Relaxed structures from a DFT study of F at the coherent interface of W(001) with TiN(001)

They can include metastable forms and reference structures, such as a clean host or a free molecule. Learned potentials proposed many of the starting structures, and made any amorphous part.

A slab (FN32Ti32W72), relaxed in r2SCAN with the first 24 atoms held:
137
Lattice="6.3378 6.3378 0 -6.3378 6.3378 0 0 0 34.73" pbc="T T F"
Ti 1.495 1.672 12.729
N 0.097 3.07 12.664
N 3.069 3.267 12.664
Ti 1.671 4.665 12.729
Ti -1.674 4.841 12.729
Ti 4.664 4.841 12.729
N -3.072 6.239 12.664
N 3.266 6.239 12.664
N -0.1 6.436 12.664
N 6.238 6.436 12.664
Ti -1.498 7.834 12.729
Ti 4.84 7.834 12.729
Ti 1.495 8.01 12.729
N 0.097 9.408 12.664
N 3.069 9.604 12.664
Ti 1.671 11.003 12.729
W -1.369 4.535 15.706
W 1.365 4.97 15.706
W -4.537 7.704 15.706
W 1.8 7.704 15.706
W -1.804 8.139 15.706
W 4.534 8.139 15.706
W -1.369 10.873 15.706
W 1.365 11.308 15.706
N 1.578 1.591 6.499
N -1.467 4.702 6.521
N 1.581 4.742 6.498
N 4.753 4.763 6.498
N 1.723 7.882 6.528
N 4.758 7.915 6.499
N -1.725 7.96 6.528
N 1.462 11.143 6.521
Ti 0.079 6.126 6.618
Ti -3.284 6.519 6.624
Ti 3.285 9.325 6.624
Ti -0.085 9.718 6.618
Ti -0.053 0.055 6.67
Ti 0.052 3.114 6.67
Ti 3.112 3.204 6.668
Ti 3.221 6.3 6.668
N -0.006 0.009 8.582
N 0.003 3.159 8.582
N 3.164 3.176 8.58
Ti -1.635 4.798 8.58
Ti 1.532 4.808 8.625
N -3.177 6.347 8.567
N 0.002 6.327 8.563
N 3.171 6.329 8.579
Ti -4.706 7.873 8.629
Ti -1.525 7.88 8.569
Ti 1.523 7.965 8.568
Ti 4.703 7.971 8.629
N -0.005 9.517 8.563
N 3.174 9.496 8.567
Ti -1.535 11.035 8.624
Ti 1.631 11.043 8.579
Ti -0.005 0.004 10.666
Ti -3.132 3.137 10.655
Ti 0.002 3.164 10.666
N -1.563 4.73 10.697
N 1.569 4.766 10.718
Ti 0.023 6.301 10.652
Ti 3.164 6.338 10.666
Ti -3.208 6.369 10.655
N -4.742 7.909 10.72
N -1.611 7.944 10.694
N 1.608 7.9 10.694
N 4.739 7.934 10.72
Ti -3.167 9.505 10.666
Ti -0.027 9.541 10.652
N -1.573 11.078 10.718
N 1.56 11.114 10.696
W 0.031 3.135 17.237
W 3.133 3.2 17.237
W -3.138 6.304 17.237
W 3.2 6.304 17.237
W -0.036 6.369 17.236
W 6.302 6.369 17.238
W 0.03 9.473 17.238
W 3.133 9.538 17.237
W -1.581 4.745 18.831
W 1.574 4.757 18.83
W -4.751 7.914 18.83
W -1.594 7.927 18.83
W 1.587 7.913 18.83
W 4.744 7.927 18.83
W -1.582 11.083 18.83
W 1.575 11.096 18.831
W -0.005 3.166 20.409
W 3.165 3.166 20.409
W -3.174 6.335 20.41
W -0.004 6.335 20.409
W 3.164 6.335 20.408
W 6.334 6.335 20.409
W -0.005 9.504 20.409
W 3.165 9.505 20.409
W -1.586 4.75 21.992
W 1.577 4.752 21.99
W -4.755 7.918 21.992
W -1.592 7.92 21.99
W 1.583 7.919 21.989
W 4.745 7.92 21.991
W -1.585 11.087 21.989
W 1.577 11.089 21.991
W -0.005 3.164 23.573
W 3.163 3.164 23.573
W -3.176 6.332 23.582
W -0.008 6.335 23.573
W 3.164 6.334 23.571
W 6.332 6.336 23.576
W -0.006 9.502 23.572
W 3.164 9.503 23.576
W 1.568 4.739 25.148
W -1.597 7.911 25.146
W 1.587 7.933 25.145
W 4.738 7.908 25.147
W -1.575 11.096 25.145
W 1.589 1.589 25.158
W -1.583 4.76 25.158
W 1.567 11.075 25.153
W -0.03 3.143 26.742
W 3.14 6.311 26.733
W 0.018 6.363 26.744
W -3.145 9.526 26.743
W -3.161 3.189 26.757
W -6.318 6.346 26.756
W -3.212 6.298 26.769
W -0.035 9.475 26.753
W 1.747 1.821 28.233
W 1.402 4.574 28.23
W -1.351 4.916 28.232
W 4.902 4.927 28.201
W -1.78 7.731 28.214
W 4.561 7.732 28.213
W 1.759 8.069 28.202
W 1.409 10.918 28.342
F 1.541 11.043 30.225

A slab (FN32Ti32W72), relaxed in r2SCAN with the first 24 atoms held:
137
Lattice="6.3378 6.3378 0 -6.3378 6.3378 0 0 0 34.73" pbc="T T F"
Ti 1.495 1.672 12.729
N 0.097 3.07 12.664
N 3.069 3.267 12.664
Ti 1.671 4.665 12.729
Ti -1.674 4.841 12.729
Ti 4.664 4.841 12.729
N -3.072 6.239 12.664
N 3.266 6.239 12.664
N -0.1 6.436 12.664
N 6.238 6.436 12.664
Ti -1.498 7.834 12.729
Ti 4.84 7.834 12.729
Ti 1.495 8.01 12.729
N 0.097 9.408 12.664
N 3.069 9.604 12.664
Ti 1.671 11.003 12.729
W -1.369 4.535 15.706
W 1.365 4.97 15.706
W -4.537 7.704 15.706
W 1.8 7.704 15.706
W -1.804 8.139 15.706
W 4.534 8.139 15.706
W -1.369 10.873 15.706
W 1.365 11.308 15.706
F -3.164 3.286 4.642
Ti 3.176 9.109 6.383
N 1.6 1.614 6.499
N 1.606 4.741 6.511
N 4.718 4.753 6.513
N 1.691 7.803 6.526
N 4.696 7.848 6.516
N -1.674 7.998 6.513
N -1.322 4.815 6.567
Ti 0.148 6.203 6.648
Ti -3.189 6.623 6.604
Ti -0.205 9.668 6.631
N 1.311 11.167 6.565
Ti 0.14 3.225 6.66
Ti 3.121 3.233 6.689
Ti 3.193 6.199 6.69
Ti 6.265 6.334 6.672
Ti -4.676 4.692 8.52
Ti -1.683 4.734 8.522
N -3.171 6.342 8.545
N 3.165 9.494 8.48
N -0.016 0.018 8.584
Ti -1.62 1.67 8.618
N 0.005 3.171 8.577
N 3.163 3.175 8.601
N 0.024 6.342 8.584
N 3.17 6.313 8.599
Ti -4.717 7.858 8.623
Ti -1.546 7.876 8.604
Ti 1.575 8.002 8.602
N -0.015 9.513 8.573
Ti 1.522 4.786 8.654
Ti -1.538 11.053 8.651
Ti -3.179 6.358 10.64
Ti 0 0 10.665
Ti -0.013 3.191 10.661
N -1.565 4.733 10.678
N 1.57 4.767 10.732
Ti 0.051 6.332 10.662
Ti 3.169 6.324 10.669
N -4.738 7.904 10.716
N -1.604 7.942 10.703
N 1.607 7.904 10.696
N 4.732 7.939 10.71
Ti 3.178 9.435 10.662
Ti -3.168 9.504 10.673
Ti -0.04 9.536 10.655
N -1.572 11.078 10.73
N 1.559 11.107 10.678
W 0.031 3.135 17.238
W 3.134 3.2 17.238
W -3.138 6.304 17.237
W 3.2 6.304 17.238
W -0.035 6.369 17.237
W 6.303 6.369 17.237
W 0.031 9.473 17.237
W 3.134 9.538 17.237
W -1.58 4.746 18.831
W 1.576 4.758 18.83
W -4.75 7.915 18.83
W -1.593 7.928 18.831
W 1.588 7.915 18.831
W 4.745 7.927 18.83
W -1.581 11.084 18.83
W 1.576 11.096 18.831
W -0.003 3.168 20.409
W 3.167 3.167 20.409
W -3.172 6.336 20.409
W -0.002 6.337 20.409
W 3.166 6.336 20.409
W 6.336 6.336 20.409
W -0.003 9.505 20.409
W 3.167 9.505 20.409
W -1.584 4.751 21.991
W 1.579 4.753 21.991
W -4.753 7.92 21.991
W -1.59 7.922 21.991
W 1.585 7.92 21.991
W 4.748 7.922 21.991
W -1.584 11.089 21.991
W 1.579 11.091 21.991
W -0.003 3.167 23.574
W 3.166 3.168 23.574
W -3.171 6.336 23.574
W -0.003 6.337 23.574
W 3.166 6.336 23.574
W 6.335 6.337 23.574
W -0.002 9.505 23.574
W 3.166 9.506 23.574
W 1.592 1.593 25.152
W 1.572 4.741 25.152
W -1.577 4.762 25.152
W 4.761 4.762 25.152
W -1.597 7.91 25.152
W 1.592 7.931 25.152
W 4.74 7.91 25.152
W 1.572 11.079 25.152
W 0.023 0.023 26.747
W -0.029 3.142 26.747
W -3.146 3.192 26.747
W 3.192 3.192 26.747
W -3.198 6.311 26.747
W 3.14 6.311 26.747
W 0.023 6.361 26.747
W -0.029 9.48 26.747
W 1.773 1.774 28.227
W 1.39 4.561 28.226
W -1.396 4.943 28.227
W 4.942 4.942 28.226
W -1.778 7.73 28.227
W 4.559 7.73 28.226
W 1.773 8.112 28.227
W 1.391 10.899 28.226

A slab (N32Ti32W72), relaxed in r2SCAN with the first 24 atoms held:
136
Lattice="6.3378 6.3378 0 -6.3378 6.3378 0 0 0 34.73" pbc="T T F"
Ti 1.495 1.672 12.729
N 0.097 3.07 12.664
N 3.069 3.267 12.664
Ti 1.671 4.665 12.729
Ti -1.674 4.841 12.729
Ti 4.664 4.841 12.729
N -3.072 6.239 12.664
N 3.266 6.239 12.664
N -0.1 6.436 12.664
N 6.238 6.436 12.664
Ti -1.498 7.834 12.729
Ti 4.84 7.834 12.729
Ti 1.495 8.01 12.729
N 0.097 9.408 12.664
N 3.069 9.604 12.664
Ti 1.671 11.003 12.729
W -1.369 4.535 15.706
W 1.365 4.97 15.706
W -4.537 7.704 15.706
W 1.8 7.704 15.706
W -1.804 8.139 15.706
W 4.534 8.139 15.706
W -1.369 10.873 15.706
W 1.365 11.308 15.706
N 1.581 1.593 6.498
N -1.458 4.705 6.524
N 1.585 4.744 6.498
N 4.75 4.761 6.498
N 1.712 7.876 6.524
N 4.754 7.913 6.498
N -1.716 7.966 6.525
N 1.453 11.138 6.524
Ti 0.097 6.142 6.621
Ti -3.272 6.533 6.621
Ti 3.27 9.311 6.621
Ti -0.098 9.703 6.621
Ti 0.054 3.123 6.669
Ti 3.115 3.215 6.669
Ti 3.218 6.291 6.669
Ti 6.28 6.382 6.668
N -0.006 0.008 8.581
Ti -1.634 1.636 8.627
N 0.003 3.16 8.581
N 3.164 3.177 8.581
Ti -4.701 4.709 8.575
Ti -1.64 4.797 8.574
Ti 1.532 4.804 8.627
N -3.176 6.347 8.565
N 0.003 6.327 8.565
N 3.171 6.328 8.581
Ti -4.706 7.869 8.627
Ti -1.532 7.877 8.574
Ti 1.527 7.968 8.574
N -0.006 9.516 8.565
N 3.172 9.496 8.565
Ti -1.534 11.038 8.627
Ti -0.001 3.167 10.666
Ti 3.168 3.17 10.666
N -1.562 4.73 10.695
N 1.57 4.766 10.719
Ti 0.029 6.304 10.654
Ti 3.166 6.336 10.666
Ti 6.335 6.339 10.666
Ti -3.203 6.371 10.654
N -4.742 7.909 10.719
N -1.61 7.944 10.695
N 1.607 7.899 10.695
N 4.739 7.934 10.719
Ti -0.032 9.54 10.653
Ti 3.2 9.472 10.654
N -1.573 11.078 10.719
N 1.559 11.113 10.695
W 0.032 3.136 17.238
W 3.134 3.201 17.238
W -3.137 6.305 17.237
W 3.201 6.305 17.238
W -0.035 6.37 17.237
W 6.303 6.37 17.238
W 0.032 9.474 17.237
W 3.134 9.539 17.237
W -1.591 1.591 18.83
W -1.579 4.747 18.831
W -4.761 4.76 18.831
W 1.577 4.76 18.83
W -4.748 7.916 18.83
W -1.592 7.929 18.831
W 1.59 7.916 18.831
W -1.579 11.085 18.83
W 0 0.001 20.409
W -3.169 3.17 20.409
W -0.001 3.17 20.409
W 3.169 3.17 20.409
W -3.17 6.338 20.409
W 0 6.339 20.409
W 3.168 6.339 20.409
W -0.001 9.507 20.409
W -1.588 1.587 21.991
W -4.756 4.756 21.991
W -1.582 4.754 21.991
W 1.581 4.756 21.991
W -4.75 7.922 21.991
W -1.588 7.925 21.991
W 1.587 7.923 21.991
W -1.582 11.091 21.991
W 0 0.002 23.574
W -3.169 3.171 23.574
W 0 3.17 23.574
W 3.169 3.171 23.574
W -3.169 6.339 23.574
W 0 6.34 23.574
W 3.169 6.339 23.574
W 0 9.508 23.574
W 1.595 1.597 25.152
W 1.575 4.745 25.152
W -1.574 4.766 25.152
W 4.764 4.766 25.152
W -1.594 7.914 25.152
W 1.595 7.934 25.152
W 4.744 7.914 25.152
W 1.575 11.083 25.152
W 0.027 0.027 26.747
W -0.026 3.146 26.747
W -3.142 3.196 26.747
W 3.195 3.196 26.747
W -3.194 6.315 26.747
W 3.143 6.315 26.747
W 0.026 6.365 26.747
W -0.026 9.484 26.747
W 1.776 1.777 28.226
W 1.394 4.565 28.226
W -1.392 4.946 28.226
W 4.945 4.946 28.226
W -1.775 7.734 28.226
W 4.562 7.734 28.226
W 1.777 8.115 28.226
W 1.393 10.903 28.226
